Relaxed structures from a DFT study of the Frank partial of vacancy type in BN (F-43m)

They can include metastable forms and reference structures, such as a clean host or a free molecule. Learned potentials proposed many of the starting structures, and made any amorphous part.

A clean dipole's atoms and cell (154 B and 154 N atoms), relaxed in r2SCAN:
308
Lattice="13.2278 -13.6891 -1.221 13.0352 13.6891 1.2724 0 0 5.1053" pbc="T T T"
N 11.892 -11.7 0.039
B 13.406 -11.258 0.038
N 13.495 -9.677 0.035
N 9.085 -9.35 0.031
B 14.987 -9.214 0.032
B 10.575 -8.963 0.033
N 15.062 -7.627 0.032
N 10.657 -7.401 0.033
B 16.536 -7.116 0.029
B 12.148 -6.98 0.034
B 7.729 -6.643 0.029
N 16.626 -5.541 0.031
N 12.222 -5.42 0.037
N 7.8 -5.101 0.029
B 13.707 -4.962 0.036
B 18.105 -4.974 0.028
B 9.302 -4.72 0.04
B 4.871 -4.302 0.015
N 20.679 -4.18 0.027
B 22.217 -3.693 0.035
N 13.769 -3.401 0.04
N 18.2 -3.448 0.03
N 9.381 -3.179 0.048
B 15.248 -2.921 0.037
B 19.744 -2.903 0.03
N 4.954 -2.744 0.012
B 6.455 -2.375 0.022
N 22.307 -2.118 0.036
B 2.073 -1.945 0
B 23.852 -1.671 0.04
N 15.271 -1.365 0.038
N 6.569 -0.894 0.025
B 16.737 -0.902 0.034
B 8.007 -0.625 0.025
N 2.211 -0.348 -0.005
B 10.873 -2.777 0.051
N 10.949 -1.231 0.066
B 12.424 -0.758 0.056
B 18.909 -0.968 0.904
B 20.438 0.927 0.902
N 3.156 1.756 1.249
B 4.687 2.207 1.239
N 4.681 3.891 1.226
B 6.073 4.562 1.21
N 8.698 5.314 1.237
N 6.191 6.145 1.25
B 7.683 6.621 1.245
N 14.132 -11.826 1.315
B 11.174 -11.124 1.312
N 15.712 -9.769 1.308
N 11.281 -9.544 1.311
B 17.188 -9.274 1.301
B 12.777 -9.114 1.311
N 17.258 -7.652 1.301
N 12.86 -7.54 1.311
N 8.442 -7.221 1.305
B 14.346 -7.077 1.309
B 18.693 -7.039 1.285
B 9.943 -6.834 1.308
N 14.421 -5.508 1.311
N 18.824 -5.493 1.3
N 10.018 -5.288 1.31
B 15.903 -5.009 1.309
B 20.328 -4.968 1.302
N 5.576 -4.887 1.296
B 11.512 -4.869 1.314
B 7.09 -4.519 1.303
N 15.965 -3.46 1.31
N 11.584 -3.319 1.32
N 7.172 -2.988 1.307
B 13.064 -2.859 1.319
B 17.452 -2.939 1.306
B 8.656 -2.613 1.329
N 2.765 -2.532 1.281
B 4.289 -2.125 1.286
N 20.03 -2.045 1.308
B 21.568 -1.511 1.31
N 17.459 -1.433 1.297
N 13.119 -1.293 1.326
B 14.594 -0.824 1.322
B 10.23 -0.705 1.346
N 4.434 -0.503 1.281
B 3.01 0.134 1.269
N 21.756 0.077 1.309
B 24.783 0.401 1.317
N 19.02 0.498 1.301
N 14.648 0.745 1.32
B 16.129 1.194 1.316
B 11.781 1.354 1.337
N 7.585 2.274 1.286
N 20.542 2.442 1.291
B 8.853 2.846 1.329
N 16.154 2.756 1.306
B 22.021 2.772 1.303
N 11.786 2.941 1.305
B 17.651 3.169 1.307
B 13.267 3.417 1.3
N 17.689 4.729 1.3
N 13.258 4.994 1.287
B 19.195 5.124 1.303
B 14.77 5.44 1.289
B 10.295 5.677 1.267
N 19.253 6.674 1.298
N 14.81 7.006 1.284
N 10.332 7.248 1.264
B 16.326 7.427 1.287
B 11.872 7.711 1.271
N 16.394 8.99 1.284
N 11.946 9.279 1.269
B 13.475 9.728 1.273
N 13.576 11.3 1.27
N 8.74 -1.038 1.354
N 10.288 0.833 1.376
N 2.211 -0.347 2.547
B 0.765 0.27 2.542
N 5.404 1.742 2.525
B 2.43 2.321 2.533
B 6.741 2.543 2.455
N 6.762 4.144 2.503
B 8.123 4.7 2.471
N 11.018 5.071 2.541
N 8.058 7.402 2.528
B 9.626 7.834 2.543
N 9.706 9.405 2.539
B 11.237 9.862 2.543
N 11.335 11.43 2.541
B 12.872 11.882 2.544
N 13.011 13.467 2.541
N 11.892 -11.7 2.588
B 13.406 -11.258 2.589
N 13.495 -9.677 2.586
N 9.085 -9.35 2.586
B 14.987 -9.214 2.584
B 10.575 -8.963 2.586
N 15.064 -7.626 2.584
N 10.656 -7.4 2.586
B 16.539 -7.116 2.581
B 12.147 -6.979 2.588
B 7.728 -6.645 2.579
N 16.627 -5.539 2.583
N 12.222 -5.419 2.59
N 7.8 -5.105 2.579
B 13.708 -4.961 2.59
B 18.106 -4.971 2.581
B 9.304 -4.727 2.582
B 4.874 -4.3 2.568
N 20.666 -4.156 2.582
B 22.209 -3.684 2.588
N 13.771 -3.399 2.593
N 18.194 -3.436 2.584
N 9.386 -3.193 2.584
B 15.254 -2.918 2.59
B 19.718 -2.856 2.584
B 10.876 -2.78 2.595
N 4.961 -2.737 2.565
B 6.461 -2.362 2.573
N 22.302 -2.112 2.589
B 2.073 -1.946 2.553
B 23.847 -1.664 2.593
N 15.296 -1.365 2.592
N 10.953 -1.233 2.605
B 16.802 -0.896 2.588
N 6.563 -0.847 2.581
B 12.422 -0.759 2.599
B 5.283 -0.096 2.554
N 23.993 -0.086 2.59
N 16.832 0.643 2.586
B 22.509 0.558 2.587
N 12.486 0.824 2.599
B 18.358 1.023 2.584
B 13.953 1.291 2.589
N 22.702 2.158 2.584
N 18.357 2.597 2.58
N 9.681 2.853 2.599
N 13.963 2.869 2.581
B 19.852 2.969 2.58
B 15.453 3.312 2.578
B 11.092 3.475 2.568
N 19.905 4.545 2.577
N 15.475 4.878 2.57
B 21.406 4.915 2.579
B 16.983 5.295 2.571
B 12.548 5.556 2.554
N 17.032 6.854 2.567
N 12.576 7.128 2.551
B 18.544 7.251 2.57
B 14.106 7.579 2.557
N 14.177 9.149 2.553
B 15.699 9.577 2.557
B 7.956 -0.543 2.671
B 9.697 1.326 2.739
N 8.244 1.001 3.334
N 7.601 2.317 3.658
N 5.574 -4.891 3.848
N 2.764 -2.532 3.833
B 4.288 -2.125 3.835
N 4.43 -0.503 3.827
B 3.01 0.134 3.824
N 3.159 1.757 3.818
B 4.694 2.208 3.812
B 8.908 3.216 3.836
B 17.651 3.168 3.849
N 4.687 3.898 3.814
B 6.083 4.558 3.804
N 17.689 4.728 3.847
N 8.841 4.886 3.785
N 13.254 4.997 3.841
B 19.195 5.123 3.847
B 14.769 5.442 3.843
B 10.319 5.589 3.815
N 6.187 6.172 3.779
N 19.252 6.674 3.847
B 7.529 6.818 3.782
N 14.81 7.007 3.837
N 10.312 7.205 3.815
B 16.327 7.428 3.84
B 11.869 7.694 3.824
N 16.396 8.993 3.837
N 11.941 9.27 3.821
B 13.474 9.724 3.826
N 13.575 11.298 3.823
N 14.126 -11.826 3.867
B 11.181 -11.122 3.865
N 15.704 -9.766 3.859
N 11.284 -9.544 3.863
B 17.178 -9.267 3.855
B 12.779 -9.114 3.863
N 17.257 -7.648 3.856
N 12.86 -7.54 3.863
N 8.443 -7.216 3.859
B 14.346 -7.078 3.862
B 18.698 -7.044 3.863
B 9.943 -6.83 3.862
N 14.421 -5.508 3.864
N 18.826 -5.499 3.858
N 10.017 -5.28 3.865
B 15.903 -5.01 3.862
B 20.328 -4.972 3.855
B 11.51 -4.866 3.868
B 7.087 -4.522 3.852
N 15.966 -3.461 3.865
N 11.58 -3.315 3.873
N 7.171 -2.998 3.851
B 13.062 -2.857 3.871
B 17.452 -2.938 3.864
B 8.672 -2.659 3.857
N 20.03 -2.044 3.861
B 21.568 -1.511 3.865
N 17.459 -1.433 3.875
N 13.114 -1.29 3.874
N 8.78 -1.16 3.867
B 14.591 -0.823 3.866
B 10.269 -0.737 3.889
N 21.756 0.076 3.864
B 24.783 0.401 3.863
N 19.021 0.497 3.867
N 14.639 0.745 3.866
N 10.433 0.824 3.929
B 16.125 1.194 3.857
B 11.834 1.35 3.892
N 20.542 2.441 3.872
N 16.153 2.756 3.853
B 22.021 2.772 3.861
N 11.787 2.95 3.866
B 13.264 3.422 3.857
B 18.909 -0.968 4.266
B 20.439 0.927 4.265
N 8.262 0.794 4.811
B 5.288 -0.1 5.104
N 24.011 -0.091 5.143
B 0.762 0.27 5.095
B 22.566 0.54 5.14
N 16.803 0.651 5.138
B 18.291 1.079 5.136
N 5.479 1.576 5.078
B 7.06 1.804 5.097
N 22.718 2.154 5.136
B 2.421 2.32 5.085
N 18.342 2.626 5.132
N 9.619 2.873 5.149
N 13.968 2.867 5.135
B 19.843 3.035 5.132
B 15.456 3.31 5.13
B 11.072 3.475 5.143
N 6.846 4.276 5.056
N 19.898 4.571 5.13
B 8.113 4.786 5.076
N 15.477 4.877 5.122
B 21.408 4.922 5.132
N 11.009 5.07 5.115
B 16.984 5.292 5.123
B 12.546 5.556 5.115
N 17.032 6.852 5.119
N 12.575 7.127 5.106
B 18.543 7.247 5.122
N 8.057 7.391 5.056
B 14.106 7.578 5.109
B 9.625 7.831 5.076
N 14.177 9.148 5.106
N 9.705 9.403 5.085
B 15.699 9.577 5.109
B 11.237 9.861 5.093
N 11.334 11.429 5.091
B 12.872 11.882 5.095
N 13.011 13.467 5.09
N 12.491 0.822 5.172
B 9.67 1.292 5.159
B 13.958 1.29 5.153
